Relaxed structures: Fm-3m NaBr(110) on I4/mmm Bi2O2Se(103)

4 cells of NaBr(110) on 3 of Bi2O2Se(103), with [1-11] along [3-3-1]; the film is strained by +1.4% and −1.1% in the plane and −0.3% along its normal. The learned potential PET-MAD placed the film on the substrate, for up to three pairs of terminations. DFT then relaxed up to 6 Å on each side of the interface, with the rest of the substrate held and the rest of the film rigid, and the same atoms of each slab alone.

The strained slab of Fm-3m NaBr(110) alone (36 Br and 36 Na atoms), relaxed in r2SCAN+rVV10:
72
Lattice="-5.8267 -8.4443 0 5.8267 -8.4443 0 0 0 30.24" pbc="T T F"
Br 1.932 -11.672 6.776
Br -3.896 -7.454 6.776
Br 1.93 -7.453 6.777
Br 1.932 -3.227 6.777
Na -0.983 -11.667 7.01
Na -0.985 -7.449 7.01
Na 4.841 -7.449 7.011
Na -0.983 -3.222 7.009
Na 1.931 -13.784 8.777
Na -3.895 -9.56 8.789
Na 1.933 -9.561 8.788
Na 1.932 -5.334 8.783
Br -0.983 -13.779 8.927
Br -0.984 -9.558 8.931
Br 4.845 -9.559 8.931
Br -0.983 -5.336 8.928
Na -0.983 -11.669 11
Br 1.93 -11.67 10.953
Br -3.897 -7.448 10.954
Na -0.982 -7.446 11.002
Br 1.932 -7.448 10.954
Na 4.844 -7.446 11
Na -0.984 -3.224 11.002
Br 1.931 -3.226 10.955
Br -0.982 -13.781 13.044
Na 1.932 -13.781 13.044
Na -3.895 -9.559 13.044
Br -0.982 -9.559 13.044
Na 1.932 -9.559 13.044
Br 4.845 -9.559 13.044
Br -0.982 -5.337 13.044
Na 1.932 -5.337 13.044
Na -0.982 -11.67 15.119
Br 1.932 -11.67 15.119
Br -3.895 -7.448 15.119
Na -0.982 -7.448 15.119
Br 1.932 -7.448 15.119
Na 4.845 -7.448 15.119
Na -0.982 -3.226 15.119
Br 1.932 -3.226 15.119
Br -0.982 -13.781 17.195
Na 1.932 -13.781 17.195
Na -3.895 -9.559 17.195
Br -0.982 -9.559 17.195
Na 1.932 -9.559 17.195
Br 4.845 -9.559 17.195
Br -0.982 -5.337 17.195
Na 1.932 -5.337 17.195
Na -0.984 -11.668 19.239
Na -0.984 -7.446 19.239
Na 4.843 -7.446 19.239
Na -0.984 -3.224 19.239
Br 1.932 -11.671 19.288
Br -3.895 -7.449 19.288
Br 1.932 -7.449 19.288
Br 1.932 -3.227 19.288
Br -0.979 -13.779 21.309
Br -0.979 -9.557 21.309
Br 4.848 -9.557 21.309
Br -0.979 -5.335 21.309
Na 1.937 -13.778 21.444
Na -3.89 -9.556 21.444
Na 1.937 -9.556 21.444
Na 1.937 -5.334 21.444
Na -0.98 -11.668 23.223
Na -0.98 -7.446 23.223
Na 4.847 -7.446 23.223
Na -0.98 -3.224 23.223
Br 1.935 -11.671 23.464
Br -3.891 -7.449 23.464
Br 1.935 -7.449 23.464
Br 1.935 -3.226 23.464
